Relaxed structures from a DFT study of HCl adsorbed on Si-terminated tetragonal MoSi2(112)

They can include metastable forms and reference structures, such as a clean host or a free molecule. Learned potentials proposed many of the starting structures, and made any amorphous part.

A slab (ClHMo24Si60), relaxed in rev-vdW-DF2 with the first 48 atoms held:
86
Lattice="12.8556 0 0 -3.222 9.6417 0 0 0 25" pbc="T T F"
Si 3.178 3.18 6
Si 9.606 3.18 6
Si -0.039 6.394 6
Si 6.389 6.394 6
Si 3.172 9.608 6
Si 9.6 9.608 6
Si 5.609 2.397 6.673
Si 12.036 2.397 6.673
Si 2.392 5.611 6.673
Si 8.82 5.611 6.673
Si -0.825 8.825 6.673
Si 5.603 8.825 6.673
Mo 1.581 1.583 7.321
Mo 8.009 1.583 7.321
Mo 4.793 4.797 7.321
Mo 11.22 4.797 7.321
Mo 1.576 8.011 7.321
Mo 8.004 8.011 7.321
Si 3.982 0.769 7.968
Si 10.41 0.769 7.968
Si 0.765 3.983 7.968
Si 7.193 3.983 7.968
Si 3.977 7.197 7.968
Si 10.404 7.197 7.968
Si 3.196 3.199 8.641
Si 9.624 3.199 8.641
Si -0.02 6.413 8.641
Si 6.407 6.413 8.641
Si 3.191 9.627 8.641
Si 9.619 9.627 8.641
Mo 5.597 2.385 9.289
Mo 12.024 2.385 9.289
Mo 2.38 5.599 9.289
Mo 8.808 5.599 9.289
Mo -0.836 8.813 9.289
Mo 5.591 8.813 9.289
Si 1.57 1.571 9.937
Si 7.997 1.571 9.937
Si 4.781 4.785 9.937
Si 11.209 4.785 9.937
Si 1.564 7.999 9.937
Si 7.992 7.999 9.937
Si 4 0.787 10.609
Si 10.428 0.787 10.609
Si 0.784 4.001 10.609
Si 7.212 4.001 10.609
Si 3.995 7.215 10.609
Si 10.423 7.215 10.609
Mo 3.189 3.188 11.26
Mo 9.616 3.189 11.262
Mo -0.028 6.404 11.261
Mo 6.4 6.403 11.263
Mo 3.183 9.617 11.263
Mo 9.611 9.617 11.261
Si 12.036 2.404 11.849
Si 8.82 5.618 11.85
Si 5.608 2.403 11.851
Si 2.392 5.617 11.851
Si -0.826 8.833 11.85
Si 5.603 8.832 11.85
Si 1.593 1.569 12.73
Si 8.02 1.571 12.732
Si 4.805 4.785 12.727
Si 11.231 4.783 12.729
Si 1.588 7.997 12.726
Si 8.015 7.998 12.731
Mo 4.024 0.809 13.169
Mo 10.453 0.808 13.167
Mo 0.81 4.022 13.164
Mo 7.236 4.022 13.167
Mo -2.407 7.236 13.168
Mo 4.019 7.235 13.168
Si 9.65 3.148 13.862
Si 3.223 3.151 13.856
Si 0.008 6.354 13.858
Si 6.433 6.363 13.862
Si 3.217 9.577 13.862
Si 9.646 9.573 13.86
Si -0.586 2.291 14.324
Si 5.826 2.302 14.327
Si 2.618 5.505 14.329
Si 9.038 5.513 14.324
Si -0.585 8.699 14.321
Si 5.821 8.729 14.325
H 2.756 1.01 16.077
Cl 2.361 1.712 17.116

A slab (ClHMo24Si60), relaxed in rev-vdW-DF2 with the first 48 atoms held:
86
Lattice="12.8556 0 0 -3.222 9.6417 0 0 0 25" pbc="T T F"
Si 3.178 3.18 6
Si 9.606 3.18 6
Si -0.039 6.394 6
Si 6.389 6.394 6
Si 3.172 9.608 6
Si 9.6 9.608 6
Si 5.609 2.397 6.673
Si 12.036 2.397 6.673
Si 2.392 5.611 6.673
Si 8.82 5.611 6.673
Si -0.825 8.825 6.673
Si 5.603 8.825 6.673
Mo 1.581 1.583 7.321
Mo 8.009 1.583 7.321
Mo 4.793 4.797 7.321
Mo 11.22 4.797 7.321
Mo 1.576 8.011 7.321
Mo 8.004 8.011 7.321
Si 3.982 0.769 7.968
Si 10.41 0.769 7.968
Si 0.765 3.983 7.968
Si 7.193 3.983 7.968
Si 3.977 7.197 7.968
Si 10.404 7.197 7.968
Si 3.196 3.199 8.641
Si 9.624 3.199 8.641
Si -0.02 6.413 8.641
Si 6.407 6.413 8.641
Si 3.191 9.627 8.641
Si 9.619 9.627 8.641
Mo 5.597 2.385 9.289
Mo 12.024 2.385 9.289
Mo 2.38 5.599 9.289
Mo 8.808 5.599 9.289
Mo -0.836 8.813 9.289
Mo 5.591 8.813 9.289
Si 1.57 1.571 9.937
Si 7.997 1.571 9.937
Si 4.781 4.785 9.937
Si 11.209 4.785 9.937
Si 1.564 7.999 9.937
Si 7.992 7.999 9.937
Si 4 0.787 10.609
Si 10.428 0.787 10.609
Si 0.784 4.001 10.609
Si 7.212 4.001 10.609
Si 3.995 7.215 10.609
Si 10.423 7.215 10.609
Mo 3.189 3.189 11.261
Mo 9.616 3.189 11.263
Mo -0.028 6.403 11.262
Mo 6.4 6.402 11.261
Mo 3.183 9.617 11.261
Mo 9.611 9.617 11.263
Si 2.392 5.618 11.85
Si -0.825 8.832 11.85
Si 5.607 2.405 11.852
Si 12.036 2.404 11.85
Si 8.819 5.617 11.851
Si 5.604 8.832 11.851
Si 1.592 1.571 12.731
Si 8.021 1.57 12.727
Si 4.804 4.783 12.73
Si 11.231 4.785 12.732
Si 1.586 7.997 12.729
Si 8.016 7.999 12.728
Mo 4.026 0.808 13.168
Mo 10.452 0.808 13.168
Mo 0.809 4.022 13.167
Mo 7.235 4.023 13.168
Mo -2.408 7.236 13.167
Mo 4.022 7.237 13.164
Si 3.224 3.144 13.861
Si 9.651 3.151 13.862
Si 0.006 6.362 13.862
Si 6.434 6.364 13.856
Si 3.219 9.568 13.858
Si 9.644 9.577 13.862
Si -0.603 2.301 14.325
Si 5.848 2.27 14.325
Si 2.625 5.505 14.324
Si 9.032 5.519 14.327
Si -0.607 8.727 14.324
Si 5.83 8.718 14.328
H 5.967 4.22 16.079
Cl 5.579 4.917 17.125

A slab (ClHMo24Si60), relaxed in rev-vdW-DF2 with the first 48 atoms held:
86
Lattice="12.8556 0 0 -3.222 9.6417 0 0 0 25" pbc="T T F"
Si 3.178 3.18 6
Si 9.606 3.18 6
Si -0.039 6.394 6
Si 6.389 6.394 6
Si 3.172 9.608 6
Si 9.6 9.608 6
Si 5.609 2.397 6.673
Si 12.036 2.397 6.673
Si 2.392 5.611 6.673
Si 8.82 5.611 6.673
Si -0.825 8.825 6.673
Si 5.603 8.825 6.673
Mo 1.581 1.583 7.321
Mo 8.009 1.583 7.321
Mo 4.793 4.797 7.321
Mo 11.22 4.797 7.321
Mo 1.576 8.011 7.321
Mo 8.004 8.011 7.321
Si 3.982 0.769 7.968
Si 10.41 0.769 7.968
Si 0.765 3.983 7.968
Si 7.193 3.983 7.968
Si 3.977 7.197 7.968
Si 10.404 7.197 7.968
Si 3.196 3.199 8.641
Si 9.624 3.199 8.641
Si -0.02 6.413 8.641
Si 6.407 6.413 8.641
Si 3.191 9.627 8.641
Si 9.619 9.627 8.641
Mo 5.597 2.385 9.289
Mo 12.024 2.385 9.289
Mo 2.38 5.599 9.289
Mo 8.808 5.599 9.289
Mo -0.836 8.813 9.289
Mo 5.591 8.813 9.289
Si 1.57 1.571 9.937
Si 7.997 1.571 9.937
Si 4.781 4.785 9.937
Si 11.209 4.785 9.937
Si 1.564 7.999 9.937
Si 7.992 7.999 9.937
Si 4 0.787 10.609
Si 10.428 0.787 10.609
Si 0.784 4.001 10.609
Si 7.212 4.001 10.609
Si 3.995 7.215 10.609
Si 10.423 7.215 10.609
Mo 3.188 3.189 11.262
Mo 9.617 3.189 11.267
Mo -0.029 6.403 11.263
Mo 6.4 6.403 11.264
Mo 3.183 9.616 11.261
Mo 9.611 9.616 11.263
Si 8.816 5.621 11.843
Si -0.825 8.832 11.848
Si 5.607 2.404 11.85
Si 12.037 2.402 11.85
Si 2.392 5.618 11.85
Si 5.603 8.832 11.85
Si 1.593 1.57 12.731
Si 8.018 1.567 12.725
Si 4.802 4.783 12.728
Si 11.237 4.784 12.721
Si 1.588 7.997 12.731
Si 8.015 7.998 12.732
Mo 4.025 0.809 13.169
Mo 10.453 0.808 13.169
Mo 0.808 4.023 13.168
Mo 7.233 4.02 13.165
Mo -2.406 7.238 13.167
Mo 4.02 7.236 13.167
Si 3.222 3.149 13.861
Si 9.645 3.14 13.866
Si 0.006 6.362 13.862
Si 6.434 6.357 13.863
Si 3.221 9.574 13.86
Si 9.645 9.576 13.863
Si -0.598 2.299 14.325
Si 5.837 2.284 14.324
Si 2.614 5.512 14.326
Si 9.067 5.495 14.306
Si -0.603 8.725 14.322
Si 5.832 8.717 14.326
H 7.072 3.804 16.172
Cl 7.547 4.234 17.322

A slab (ClHMo24Si60), relaxed in rev-vdW-DF2 with the first 48 atoms held:
86
Lattice="12.8556 0 0 -3.222 9.6417 0 0 0 25" pbc="T T F"
Si 3.178 3.18 6
Si 9.606 3.18 6
Si -0.039 6.394 6
Si 6.389 6.394 6
Si 3.172 9.608 6
Si 9.6 9.608 6
Si 5.609 2.397 6.673
Si 12.036 2.397 6.673
Si 2.392 5.611 6.673
Si 8.82 5.611 6.673
Si -0.825 8.825 6.673
Si 5.603 8.825 6.673
Mo 1.581 1.583 7.321
Mo 8.009 1.583 7.321
Mo 4.793 4.797 7.321
Mo 11.22 4.797 7.321
Mo 1.576 8.011 7.321
Mo 8.004 8.011 7.321
Si 3.982 0.769 7.968
Si 10.41 0.769 7.968
Si 0.765 3.983 7.968
Si 7.193 3.983 7.968
Si 3.977 7.197 7.968
Si 10.404 7.197 7.968
Si 3.196 3.199 8.641
Si 9.624 3.199 8.641
Si -0.02 6.413 8.641
Si 6.407 6.413 8.641
Si 3.191 9.627 8.641
Si 9.619 9.627 8.641
Mo 5.597 2.385 9.289
Mo 12.024 2.385 9.289
Mo 2.38 5.599 9.289
Mo 8.808 5.599 9.289
Mo -0.836 8.813 9.289
Mo 5.591 8.813 9.289
Si 1.57 1.571 9.937
Si 7.997 1.571 9.937
Si 4.781 4.785 9.937
Si 11.209 4.785 9.937
Si 1.564 7.999 9.937
Si 7.992 7.999 9.937
Si 4 0.787 10.609
Si 10.428 0.787 10.609
Si 0.784 4.001 10.609
Si 7.212 4.001 10.609
Si 3.995 7.215 10.609
Si 10.423 7.215 10.609
Mo 3.189 3.19 11.262
Mo 9.616 3.189 11.262
Mo -0.028 6.403 11.261
Mo 6.399 6.404 11.264
Mo 3.184 9.616 11.261
Mo 9.611 9.617 11.262
Si 12.036 2.404 11.85
Si -0.825 8.832 11.849
Si 5.609 2.403 11.851
Si 2.39 5.62 11.85
Si 8.82 5.618 11.85
Si 5.603 8.831 11.851
Si 1.592 1.569 12.729
Si 8.022 1.572 12.727
Si 4.805 4.783 12.725
Si 11.231 4.785 12.731
Si 1.587 7.997 12.729
Si 8.015 7.999 12.732
Mo 4.026 0.808 13.164
Mo 10.453 0.809 13.167
Mo 0.809 4.022 13.168
Mo 7.236 4.022 13.168
Mo -2.408 7.236 13.167
Mo 4.018 7.237 13.169
Si 3.225 3.14 13.858
Si 9.65 3.15 13.861
Si 0.007 6.359 13.86
Si 6.433 6.364 13.862
Si 3.218 9.58 13.855
Si 9.645 9.576 13.862
Si -0.602 2.299 14.324
Si 5.833 2.292 14.329
Si 2.632 5.485 14.322
Si 9.037 5.516 14.325
Si -0.591 8.718 14.324
Si 5.82 8.73 14.327
H 2.75 7.437 16.086
Cl 2.349 8.135 17.125
